Relaxed surfaces of Zr2Sb4Mg5 (P-4m2)

Miller indices refer to the conventional cell with roughly a = 4.3 Å, c = 14.0 Å. A slab's termination, or an adsorbate's site, needn't be the most stable one. Unless it was free, the lattice is the bulk crystal's, which may come from another functional.

A (001) slab (5 Mg, 4 Sb and 2 Zr atoms), relaxed in PBEsol with the first 4 atoms held:
11
Lattice="4.2698 0 0 0 4.2698 0 0 0 27.1229" pbc="T T F"
Sb 0 2.135 12.046
Mg 2.135 0 12.409
Mg 0 2.135 14.855
Sb 2.135 0 15.33
Sb 2.135 0 7.732
Mg 0 2.135 7.663
Zr 0 0 9.954
Zr 2.135 2.135 9.955
Mg 0 0 17.249
Sb 0 2.135 19.225
Mg 2.135 0 19.533
